Relaxed structures from a DFT study of Ru(cod)(CO)2 adsorbed on Ru(0001)

They can include metastable forms and reference structures, such as a clean host or a free molecule. Learned potentials proposed many of the starting structures, and made any amorphous part.

A slab (C10H12O2Ru101), relaxed in rev-vdW-DF2 with the first 50 atoms held:
125
Lattice="13.5531 0 0 -6.7765 11.7373 0 0 0 25" pbc="T T F"
Ru 0 1.565 6
Ru 2.711 1.565 6
Ru 5.421 1.565 6
Ru 8.132 1.565 6
Ru 10.842 1.565 6
Ru -1.355 3.912 6
Ru 1.355 3.912 6
Ru 4.066 3.912 6
Ru 6.777 3.912 6
Ru 9.487 3.912 6
Ru -2.711 6.26 6
Ru 0 6.26 6
Ru 2.711 6.26 6
Ru 5.421 6.26 6
Ru 8.132 6.26 6
Ru -4.066 8.607 6
Ru -1.355 8.607 6
Ru 1.355 8.607 6
Ru 4.066 8.607 6
Ru 6.776 8.607 6
Ru -5.421 10.955 6
Ru -2.711 10.955 6
Ru 0 10.955 6
Ru 2.711 10.955 6
Ru 5.421 10.955 6
Ru 1.355 0.782 8.138
Ru 4.066 0.782 8.138
Ru 6.777 0.782 8.138
Ru 9.487 0.782 8.138
Ru 12.198 0.782 8.138
Ru 0 3.13 8.138
Ru 2.711 3.13 8.138
Ru 5.421 3.13 8.138
Ru 8.132 3.13 8.138
Ru 10.843 3.13 8.138
Ru -1.355 5.477 8.138
Ru 1.355 5.477 8.138
Ru 4.066 5.477 8.138
Ru 6.777 5.477 8.138
Ru 9.487 5.477 8.138
Ru -2.711 7.825 8.138
Ru 0 7.825 8.138
Ru 2.711 7.825 8.138
Ru 5.421 7.825 8.138
Ru 8.132 7.825 8.138
Ru -4.066 10.172 8.138
Ru -1.355 10.172 8.138
Ru 1.355 10.172 8.138
Ru 4.066 10.172 8.138
Ru 6.777 10.172 8.138
Ru 5.423 10.937 10.243
Ru -0.015 1.566 10.258
Ru 2.702 1.563 10.286
Ru 5.414 1.563 10.28
Ru 8.124 1.567 10.277
Ru 10.846 1.579 10.273
Ru -1.362 3.906 10.256
Ru 1.364 3.916 10.259
Ru 4.072 3.912 10.275
Ru 6.778 3.913 10.28
Ru 9.505 3.904 10.291
Ru -2.721 6.266 10.275
Ru -0.002 6.266 10.276
Ru 2.716 6.264 10.275
Ru 5.42 6.259 10.272
Ru 8.131 6.256 10.278
Ru -4.067 8.614 10.279
Ru -1.358 8.614 10.268
Ru 1.352 8.611 10.281
Ru 4.065 8.601 10.273
Ru 6.78 8.602 10.275
Ru -5.422 10.959 10.278
Ru -2.715 10.957 10.278
Ru -0.006 10.954 10.269
Ru 2.706 10.951 10.274
Ru 4.057 0.785 12.346
Ru 6.738 0.782 12.332
Ru 2.721 3.126 12.341
Ru 5.423 3.133 12.343
Ru 8.108 3.15 12.34
Ru -1.367 5.532 12.347
Ru 1.397 5.5 12.321
Ru 4.069 5.477 12.339
Ru 6.779 5.476 12.342
Ru 9.459 5.488 12.34
Ru 2.708 7.828 12.339
Ru 5.423 7.826 12.34
Ru 8.128 7.822 12.342
Ru -2.728 7.859 12.331
Ru 0.012 7.85 12.331
Ru 1.342 10.149 12.332
Ru 4.08 10.137 12.32
Ru -4.071 10.175 12.347
Ru -1.356 10.174 12.347
Ru 6.781 10.161 12.329
Ru 12.196 0.74 12.351
Ru 1.319 0.81 12.369
Ru 9.438 0.757 12.357
Ru 0.069 3.153 12.371
Ru 10.85 3.107 12.552
C -1.093 3.963 13.941
C 10.784 1.494 14.023
O -1.179 5.116 14.441
O 9.773 0.928 14.494
Ru -0.994 2.072 14.62
H -6.01 11.636 14.875
H 5.259 11.188 15.249
C 0.279 0.495 15.659
C 12.481 0.206 15.906
H 2.076 1.563 16.028
H -0.066 4.082 16.236
H 11.12 3.742 16.26
C 11.747 2.883 16.522
C -0.41 3.091 16.542
C 1.23 1.167 16.613
H 10.024 1.698 16.9
C 11.749 0.429 17.218
H 1.66 0.412 17.3
C 11.043 1.798 17.301
H 4.219 11.373 17.327
C 0.572 2.313 17.397
H 1.354 3.002 17.75
H 12.452 0.3 18.054
H 0.07 1.933 18.298
H 10.931 2.112 18.357

A slab (C10H12O2Ru101), relaxed in rev-vdW-DF2 with the first 50 atoms held:
125
Lattice="13.5531 0 0 -6.7765 11.7373 0 0 0 25" pbc="T T F"
Ru 0 1.565 6
Ru 2.711 1.565 6
Ru 5.421 1.565 6
Ru 8.132 1.565 6
Ru 10.842 1.565 6
Ru -1.355 3.912 6
Ru 1.355 3.912 6
Ru 4.066 3.912 6
Ru 6.777 3.912 6
Ru 9.487 3.912 6
Ru -2.711 6.26 6
Ru 0 6.26 6
Ru 2.711 6.26 6
Ru 5.421 6.26 6
Ru 8.132 6.26 6
Ru -4.066 8.607 6
Ru -1.355 8.607 6
Ru 1.355 8.607 6
Ru 4.066 8.607 6
Ru 6.776 8.607 6
Ru -5.421 10.955 6
Ru -2.711 10.955 6
Ru 0 10.955 6
Ru 2.711 10.955 6
Ru 5.421 10.955 6
Ru 1.355 0.782 8.138
Ru 4.066 0.782 8.138
Ru 6.777 0.782 8.138
Ru 9.487 0.782 8.138
Ru 12.198 0.782 8.138
Ru 0 3.13 8.138
Ru 2.711 3.13 8.138
Ru 5.421 3.13 8.138
Ru 8.132 3.13 8.138
Ru 10.843 3.13 8.138
Ru -1.355 5.477 8.138
Ru 1.355 5.477 8.138
Ru 4.066 5.477 8.138
Ru 6.777 5.477 8.138
Ru 9.487 5.477 8.138
Ru -2.711 7.825 8.138
Ru 0 7.825 8.138
Ru 2.711 7.825 8.138
Ru 5.421 7.825 8.138
Ru 8.132 7.825 8.138
Ru -4.066 10.172 8.138
Ru -1.355 10.172 8.138
Ru 1.355 10.172 8.138
Ru 4.066 10.172 8.138
Ru 6.777 10.172 8.138
Ru 0.002 1.571 10.281
Ru 2.71 1.571 10.284
Ru 5.421 1.562 10.279
Ru 8.132 1.567 10.278
Ru 10.839 1.568 10.273
Ru -1.354 3.918 10.279
Ru 1.355 3.919 10.268
Ru 4.065 3.915 10.279
Ru 6.775 3.91 10.274
Ru 9.487 3.91 10.27
Ru 8.127 6.245 10.255
Ru -2.706 6.259 10.27
Ru -0.002 6.261 10.276
Ru 2.716 6.266 10.282
Ru 5.419 6.261 10.252
Ru -4.072 8.612 10.282
Ru -1.356 8.609 10.275
Ru 1.36 8.609 10.279
Ru 4.075 8.601 10.282
Ru 6.779 8.596 10.262
Ru -5.41 10.965 10.256
Ru -2.717 10.953 10.276
Ru -0.002 10.95 10.28
Ru 2.699 10.959 10.279
Ru 5.401 10.967 10.261
Ru 4.098 0.804 12.338
Ru 6.777 0.778 12.34
Ru 9.48 0.802 12.338
Ru 12.169 0.828 12.322
Ru -0.006 3.149 12.335
Ru 5.423 3.131 12.339
Ru 8.137 3.132 12.339
Ru 10.844 3.131 12.341
Ru 2.724 3.167 12.335
Ru -1.357 5.475 12.344
Ru 1.356 5.482 12.344
Ru 4.072 5.48 12.34
Ru 6.765 5.468 12.33
Ru 9.494 5.471 12.328
Ru -2.702 7.825 12.348
Ru 0.008 7.826 12.343
Ru 2.691 7.8 12.342
Ru 8.198 7.752 12.341
Ru -1.363 10.165 12.344
Ru 1.328 10.18 12.339
Ru 6.762 10.191 12.339
Ru 1.369 0.828 12.37
Ru 5.489 7.838 12.447
Ru -4.042 10.121 12.442
Ru 4.025 10.185 12.37
C -5.473 10.744 13.891
C 5.428 9.185 14.063
O 1.403 0.159 14.415
O 4.417 9.75 14.517
Ru 7.339 8.939 14.56
H 8.213 6.274 14.786
H 5.937 6.695 15.262
C 8.005 7.014 15.571
H -3.476 7.393 15.838
C 6.658 7.225 15.895
H -4.646 10.544 16.159
H 6.571 10.969 16.226
C 9.176 7.322 16.469
C -5.275 9.703 16.454
C 6.894 9.96 16.508
H 4.895 9.421 16.974
H 9.351 6.471 17.156
C 6.127 7.659 17.249
C -4.553 8.632 17.255
C 5.905 9.18 17.334
H 5.172 7.143 17.428
H -3.56 9.018 17.532
H 6.813 7.316 18.038
H 8.467 8.451 18.2
H 5.948 9.52 18.387

A slab (C10H12O2Ru101), relaxed in rev-vdW-DF2 with the first 50 atoms held:
125
Lattice="13.5531 0 0 -6.7765 11.7373 0 0 0 25" pbc="T T F"
Ru 0 1.565 6
Ru 2.711 1.565 6
Ru 5.421 1.565 6
Ru 8.132 1.565 6
Ru 10.842 1.565 6
Ru -1.355 3.912 6
Ru 1.355 3.912 6
Ru 4.066 3.912 6
Ru 6.777 3.912 6
Ru 9.487 3.912 6
Ru -2.711 6.26 6
Ru 0 6.26 6
Ru 2.711 6.26 6
Ru 5.421 6.26 6
Ru 8.132 6.26 6
Ru -4.066 8.607 6
Ru -1.355 8.607 6
Ru 1.355 8.607 6
Ru 4.066 8.607 6
Ru 6.776 8.607 6
Ru -5.421 10.955 6
Ru -2.711 10.955 6
Ru 0 10.955 6
Ru 2.711 10.955 6
Ru 5.421 10.955 6
Ru 1.355 0.782 8.138
Ru 4.066 0.782 8.138
Ru 6.777 0.782 8.138
Ru 9.487 0.782 8.138
Ru 12.198 0.782 8.138
Ru 0 3.13 8.138
Ru 2.711 3.13 8.138
Ru 5.421 3.13 8.138
Ru 8.132 3.13 8.138
Ru 10.843 3.13 8.138
Ru -1.355 5.477 8.138
Ru 1.355 5.477 8.138
Ru 4.066 5.477 8.138
Ru 6.777 5.477 8.138
Ru 9.487 5.477 8.138
Ru -2.711 7.825 8.138
Ru 0 7.825 8.138
Ru 2.711 7.825 8.138
Ru 5.421 7.825 8.138
Ru 8.132 7.825 8.138
Ru -4.066 10.172 8.138
Ru -1.355 10.172 8.138
Ru 1.355 10.172 8.138
Ru 4.066 10.172 8.138
Ru 6.777 10.172 8.138
Ru 1.373 3.921 10.242
Ru -0.008 1.577 10.257
Ru 2.707 1.564 10.278
Ru 5.415 1.563 10.279
Ru 8.122 1.571 10.275
Ru 10.845 1.574 10.256
Ru -1.366 3.902 10.273
Ru 4.073 3.912 10.275
Ru 6.78 3.915 10.278
Ru 9.504 3.901 10.292
Ru -2.716 6.266 10.278
Ru 0 6.266 10.274
Ru 2.716 6.264 10.273
Ru 5.422 6.262 10.272
Ru 8.132 6.258 10.28
Ru -4.068 8.614 10.28
Ru -1.358 8.613 10.269
Ru 1.351 8.608 10.281
Ru 4.066 8.601 10.275
Ru 6.78 8.602 10.275
Ru 5.423 10.944 10.259
Ru -5.424 10.964 10.286
Ru -2.715 10.957 10.278
Ru -0.007 10.954 10.268
Ru 2.704 10.954 10.276
Ru 4.062 0.786 12.347
Ru 6.739 0.78 12.331
Ru 9.435 0.766 12.348
Ru 2.723 3.132 12.329
Ru 5.422 3.134 12.342
Ru 8.109 3.149 12.34
Ru 0.037 3.155 12.349
Ru 1.394 5.483 12.32
Ru 4.066 5.475 12.34
Ru 6.779 5.475 12.342
Ru 9.458 5.488 12.34
Ru 0.014 7.848 12.332
Ru 2.707 7.825 12.339
Ru 5.424 7.823 12.34
Ru 8.13 7.822 12.343
Ru -2.729 7.859 12.332
Ru 1.34 10.149 12.331
Ru 4.067 10.125 12.321
Ru -4.072 10.179 12.346
Ru -1.357 10.172 12.347
Ru 6.785 10.165 12.341
Ru 12.213 0.711 12.369
Ru 1.313 0.8 12.369
Ru -1.358 5.533 12.359
Ru 10.869 3.133 12.555
C 10.935 1.316 13.942
C -1.315 3.995 14.025
O 9.895 0.814 14.443
O -1.332 5.153 14.498
Ru -0.923 2.166 14.614
H 1.849 1.743 14.839
H 1.084 3.936 15.243
C 1.093 1.853 15.631
C 0.662 3.162 15.896
H -5.692 11.497 15.975
H 11.379 0.335 16.222
H 10.479 2.549 16.285
C 12.066 1.128 16.529
C 11.54 2.438 16.532
C 1.002 0.682 16.572
H -1.855 4.52 16.93
C 0.114 3.667 17.219
H 1.878 0.685 17.251
C -1.424 3.586 17.316
H 0.42 4.717 17.337
C -0.312 0.661 17.367
H 6.268 11.371 17.708
H 0.588 3.115 18.045
H -0.229 1.273 18.277
H -1.741 3.513 18.375

A slab (C10H12O2Ru101), relaxed in rev-vdW-DF2 with the first 50 atoms held:
125
Lattice="13.5531 0 0 -6.7765 11.7373 0 0 0 25" pbc="T T F"
Ru 0 1.565 6
Ru 2.711 1.565 6
Ru 5.421 1.565 6
Ru 8.132 1.565 6
Ru 10.842 1.565 6
Ru -1.355 3.912 6
Ru 1.355 3.912 6
Ru 4.066 3.912 6
Ru 6.777 3.912 6
Ru 9.487 3.912 6
Ru -2.711 6.26 6
Ru 0 6.26 6
Ru 2.711 6.26 6
Ru 5.421 6.26 6
Ru 8.132 6.26 6
Ru -4.066 8.607 6
Ru -1.355 8.607 6
Ru 1.355 8.607 6
Ru 4.066 8.607 6
Ru 6.776 8.607 6
Ru -5.421 10.955 6
Ru -2.711 10.955 6
Ru 0 10.955 6
Ru 2.711 10.955 6
Ru 5.421 10.955 6
Ru 1.355 0.782 8.138
Ru 4.066 0.782 8.138
Ru 6.777 0.782 8.138
Ru 9.487 0.782 8.138
Ru 12.198 0.782 8.138
Ru 0 3.13 8.138
Ru 2.711 3.13 8.138
Ru 5.421 3.13 8.138
Ru 8.132 3.13 8.138
Ru 10.843 3.13 8.138
Ru -1.355 5.477 8.138
Ru 1.355 5.477 8.138
Ru 4.066 5.477 8.138
Ru 6.777 5.477 8.138
Ru 9.487 5.477 8.138
Ru -2.711 7.825 8.138
Ru 0 7.825 8.138
Ru 2.711 7.825 8.138
Ru 5.421 7.825 8.138
Ru 8.132 7.825 8.138
Ru -4.066 10.172 8.138
Ru -1.355 10.172 8.138
Ru 1.355 10.172 8.138
Ru 4.066 10.172 8.138
Ru 6.777 10.172 8.138
Ru -1.333 8.621 10.248
Ru 0.002 1.563 10.28
Ru 2.71 1.557 10.282
Ru 5.416 1.559 10.278
Ru 8.134 1.569 10.284
Ru 10.842 1.569 10.277
Ru -1.353 3.905 10.274
Ru 1.353 3.91 10.275
Ru 4.061 3.912 10.268
Ru 6.772 3.909 10.281
Ru 9.489 3.925 10.29
Ru -2.71 6.26 10.276
Ru 0.003 6.256 10.272
Ru 2.712 6.257 10.278
Ru 5.415 6.254 10.274
Ru 8.136 6.251 10.263
Ru -4.061 8.605 10.265
Ru 1.362 8.61 10.265
Ru 4.064 8.608 10.274
Ru 6.761 8.622 10.251
Ru -2.725 10.947 10.286
Ru -5.42 10.954 10.263
Ru 0.011 10.96 10.274
Ru 2.709 10.952 10.278
Ru 5.416 10.965 10.275
Ru 1.362 0.768 12.342
Ru 4.052 0.812 12.342
Ru 6.794 0.805 12.332
Ru 9.497 0.784 12.341
Ru 12.192 0.785 12.344
Ru 0.011 3.114 12.344
Ru 2.711 3.127 12.343
Ru 5.399 3.098 12.334
Ru 8.13 3.093 12.341
Ru 10.841 3.14 12.345
Ru -1.333 5.456 12.343
Ru 1.36 5.478 12.341
Ru 4.042 5.471 12.335
Ru -2.584 7.767 12.346
Ru 0.023 7.799 12.323
Ru 2.715 7.825 12.341
Ru 5.391 7.848 12.319
Ru 1.381 10.164 12.334
Ru 4.069 10.169 12.342
Ru 6.762 10.188 12.336
Ru 6.739 5.441 12.364
Ru 9.536 5.503 12.447
Ru 8.033 7.843 12.35
Ru -1.321 10.194 12.367
Ru -4.089 10.105 12.457
C 8.163 6.374 13.867
C -2.797 9.504 14.022
O 7.276 5.704 14.455
Ru -4.04 7.962 14.464
O -1.837 10.133 14.503
H -2.66 5.698 15.278
H -1.498 7.752 15.531
H -5.328 10.086 15.612
H 7.088 7.991 15.719
C -3.137 6.456 15.91
C -2.446 7.662 16.07
C -4.803 9.263 16.108
C 8.071 8.035 16.195
H 8.838 5.101 16.346
H -3.204 10.577 16.606
C 9.36 5.928 16.849
C -3.688 9.688 17.035
C 8.327 6.991 17.27
C -2.622 8.596 17.256
H 7.377 6.489 17.503
H -1.656 9.079 17.462
H 9.852 5.487 17.737
H -4.118 10.009 18.003
H -2.863 7.995 18.147
H 8.645 7.496 18.195

A slab (C10H12O2Ru101), relaxed in rev-vdW-DF2 with the first 50 atoms held:
125
Lattice="13.5531 0 0 -6.7765 11.7373 0 0 0 25" pbc="T T F"
Ru 0 1.565 6
Ru 2.711 1.565 6
Ru 5.421 1.565 6
Ru 8.132 1.565 6
Ru 10.842 1.565 6
Ru -1.355 3.912 6
Ru 1.355 3.912 6
Ru 4.066 3.912 6
Ru 6.777 3.912 6
Ru 9.487 3.912 6
Ru -2.711 6.26 6
Ru 0 6.26 6
Ru 2.711 6.26 6
Ru 5.421 6.26 6
Ru 8.132 6.26 6
Ru -4.066 8.607 6
Ru -1.355 8.607 6
Ru 1.355 8.607 6
Ru 4.066 8.607 6
Ru 6.776 8.607 6
Ru -5.421 10.955 6
Ru -2.711 10.955 6
Ru 0 10.955 6
Ru 2.711 10.955 6
Ru 5.421 10.955 6
Ru 1.355 0.782 8.138
Ru 4.066 0.782 8.138
Ru 6.777 0.782 8.138
Ru 9.487 0.782 8.138
Ru 12.198 0.782 8.138
Ru 0 3.13 8.138
Ru 2.711 3.13 8.138
Ru 5.421 3.13 8.138
Ru 8.132 3.13 8.138
Ru 10.843 3.13 8.138
Ru -1.355 5.477 8.138
Ru 1.355 5.477 8.138
Ru 4.066 5.477 8.138
Ru 6.777 5.477 8.138
Ru 9.487 5.477 8.138
Ru -2.711 7.825 8.138
Ru 0 7.825 8.138
Ru 2.711 7.825 8.138
Ru 5.421 7.825 8.138
Ru 8.132 7.825 8.138
Ru -4.066 10.172 8.138
Ru -1.355 10.172 8.138
Ru 1.355 10.172 8.138
Ru 4.066 10.172 8.138
Ru 6.777 10.172 8.138
Ru 0.005 1.565 10.281
Ru 2.707 1.56 10.269
Ru 5.412 1.564 10.283
Ru 8.131 1.564 10.28
Ru 10.84 1.565 10.283
Ru -1.361 3.915 10.275
Ru 1.355 3.924 10.269
Ru 4.068 3.92 10.256
Ru 6.773 3.923 10.274
Ru 9.491 3.912 10.27
Ru -2.711 6.26 10.273
Ru -0.007 6.267 10.273
Ru 2.712 6.262 10.272
Ru 5.419 6.255 10.271
Ru 8.137 6.261 10.273
Ru -4.065 8.606 10.277
Ru -1.353 8.607 10.284
Ru 1.358 8.609 10.276
Ru 4.064 8.607 10.27
Ru 6.776 8.61 10.272
Ru -5.421 10.959 10.275
Ru -2.712 10.963 10.275
Ru -0.001 10.955 10.268
Ru 2.707 10.953 10.276
Ru 5.42 10.956 10.265
Ru 6.813 0.788 12.337
Ru 9.49 0.778 12.341
Ru 12.164 0.789 12.327
Ru 8.137 3.131 12.338
Ru 10.844 3.137 12.34
Ru -0.019 3.161 12.338
Ru -1.345 5.475 12.342
Ru 1.319 5.502 12.335
Ru 6.814 5.494 12.338
Ru 9.488 5.472 12.338
Ru -2.709 7.824 12.339
Ru 0.006 7.824 12.343
Ru 2.722 7.817 12.342
Ru 5.418 7.82 12.334
Ru 8.135 7.828 12.336
Ru -4.056 10.123 12.335
Ru -1.342 10.143 12.336
Ru 6.755 10.124 12.329
Ru 1.357 10.166 12.342
Ru 4.063 10.167 12.34
Ru 2.664 3.125 12.355
Ru 5.502 3.118 12.383
Ru 4.062 5.517 12.427
Ru 4.111 0.748 12.483
Ru 1.341 0.795 12.454
C 4.051 3.916 13.662
H -6.13 11.526 13.888
C 4.52 0.705 14.465
Ru 2.736 1.784 14.647
C 1.046 0.497 14.775
H -4.184 10.745 14.799
H 12.501 0.973 14.895
O 4.016 3.535 14.863
H -0.342 3.171 15.032
O 5.292 0.356 15.291
C -4.618 11.575 15.387
C -0.145 1.077 15.527
H 1.746 3.986 15.822
C 0.057 2.561 15.868
C 1.507 2.941 16.055
H 13.213 0.467 16.424
C 2.439 2.228 16.834
H -0.543 2.842 16.755
C -4.368 11.444 16.869
H -3.304 11.189 16.999
H 3.362 2.748 17.105
H -4.943 10.583 17.262
C 2.092 0.996 17.643
H 1.03 1.025 17.931
H 2.667 1.006 18.581
